Relaxed point defects in Nb2C (Pnma)

Each is one defect in a periodic cell, named by the atoms that it adds and removes. Nearby atoms may have rearranged, and its site needn't be the most stable one. Unless it was free, the lattice is the bulk crystal's, which may come from another functional.

One interstitial O atom (C24Nb48O), relaxed in r2SCAN with the lattice free:
73
Lattice="0.012 0 9.9734 -0.006 9.2977 -4.9867 -10.9428 0 4.9735" pbc="T T T"
C -4.096 8.519 -2.454
Nb -5.954 8.517 -1.268
Nb -0.489 5.428 -1.239
Nb -3.227 6.971 -1.189
Nb -0.48 8.529 -1.239
C -9.584 8.519 -0.061
C -1.35 3.877 0.033
C -1.345 6.979 0.03
Nb -7.677 5.42 1.172
Nb -10.439 6.974 1.202
Nb -7.7 8.506 1.169
Nb -2.2 2.322 1.319
Nb -4.943 3.873 1.262
Nb -2.216 5.427 1.303
Nb -4.955 6.973 1.261
Nb -2.219 8.525 1.303
C -6.8 3.875 2.442
C -6.813 6.971 2.446
C -4.085 2.322 2.536
C -4.09 5.422 2.533
C -4.097 8.525 2.532
Nb -8.689 0.761 3.65
Nb -8.689 3.883 3.65
Nb -5.944 2.322 3.708
Nb -5.948 5.425 3.719
Nb -0.474 5.413 3.747
Nb -8.694 6.962 3.662
Nb -5.962 8.525 3.709
Nb -0.483 8.514 3.748
Nb -3.217 0.774 3.807
Nb -0.432 2.322 3.78
Nb -3.217 3.869 3.807
Nb -3.221 6.97 3.798
C -9.573 2.322 4.811
C -9.578 5.422 4.925
C -9.559 8.509 4.935
C -1.332 0.78 5.032
C -1.332 3.864 5.032
C -1.339 6.962 5.017
Nb -10.429 0.786 6.166
Nb -4.963 0.777 6.247
Nb -7.703 2.322 6.162
Nb -10.429 3.857 6.166
Nb -4.963 3.866 6.247
Nb -7.694 5.436 6.155
Nb -10.433 6.967 6.188
Nb -4.949 6.968 6.248
Nb -7.671 8.521 6.159
Nb -2.208 2.322 6.296
Nb -2.213 5.416 6.29
Nb -2.21 8.515 6.289
C -6.828 0.776 7.431
O -9.515 2.322 7.427
C -6.828 3.868 7.431
C -6.807 6.971 7.433
C -4.099 2.322 7.518
C -4.091 5.417 7.519
Nb -8.688 6.979 8.649
Nb -8.7 0.764 8.681
Nb -5.945 2.322 8.711
Nb -0.483 2.322 8.719
Nb -8.7 3.879 8.681
Nb -5.956 5.416 8.696
Nb -3.222 0.776 8.789
Nb -3.222 3.868 8.789
C -9.553 5.432 9.922
C -1.338 0.767 10.007
C -9.552 2.322 10.038
Nb -7.662 2.322 11.148
Nb -10.422 0.753 11.213
Nb -4.931 0.77 11.235
Nb -10.422 3.891 11.213
C -6.788 0.769 12.416
